Computed properties of AgZn2AlSeS3 (Cm)

AgZn2AlSeS3 was modelled from AgZn2AlSe4 (I-42m; itself a constructed crystal) by replacing 75% of the Se by S in an ordered pattern.

r2SCAN: meta-GGA DFT (our DFT code), gave the structure
G0W0@r2SCAN: many-body GW (VASP), at the r2SCAN geometry
PBEsol: plane-wave DFT (our DFT code), relaxed for itself

Computing times, on virtual CPUs of a shared AMD EPYC server
Method | k-points | One run
r2SCAN (our DFT code) | 6×6×6 | 1.9 min on 1 CPU
PBEsol (our DFT code) | 6×6×6 | 58 s on 1 CPU
HSE06 (VASP) | 3×3×3 | not given
DD-RSH-CAM (VASP) | 3×3×3 | not given
G0W0@r2SCAN (VASP) | 3×3×3 | not given
evGW0@PBEsol (VASP) | 3×3×3 | not given
One run is the wall time to compute the 8-atom cell from scratch, at fixed geometry with those k-points, plus any analysis of its bands, orbitals and charges, which differs between methods. One run of DD-RSH-CAM (VASP) leaves out the run for its permittivity.

The G0W0@r2SCAN gap is rough, as its basis and k-mesh aren't fully converged. The formation energy's elemental references include the S8 molecule.

The crystal is monoclinic (Cm). Its primitive cell in extended XYZ format, in Å:
8
Lattice="-2.7836 2.8319 5.3843 2.8319 -2.7836 5.3843 2.7733 2.7733 -5.3596" pbc="T T T"
Al 2.755 2.755 0.003
Zn 2.77 0.031 2.744
Zn 0.031 2.77 2.744
S 4.049 1.489 -1.356
S 1.512 1.512 1.426
S 1.489 4.049 -1.356
Se 1.342 1.342 6.765
Ag 0.088 0.088 -0.077

At 0 K, r2SCAN finds no imaginary vibration at the zone centre. Its r2SCAN energy of mixing from AgZn2AlSe4 and AgZn2AlS4 in the I-42m structure is +4 meV/atom.

Property | Method and value
Band gap (eV) | r2SCAN gives 2.22, G0W0@r2SCAN gives 3.03, PBEsol gives 1.61
Formation energy (eV/atom) | r2SCAN gives −0.907, PBEsol gives −0.742
Volume per atom (Å³) | r2SCAN gives 21.14, PBEsol gives 20.70
Mean static permittivity | r2SCAN gives 8.5, PBEsol gives 9.2
Bulk modulus (GPa) | PBEsol gives 73

In r2SCAN the gap is direct; the valence edge is mainly S p and Se p; the conduction edge is mainly Zn s and S s. The self-consistent evGW0@PBEsol in the program VASP gives a band gap of 2.95 eV.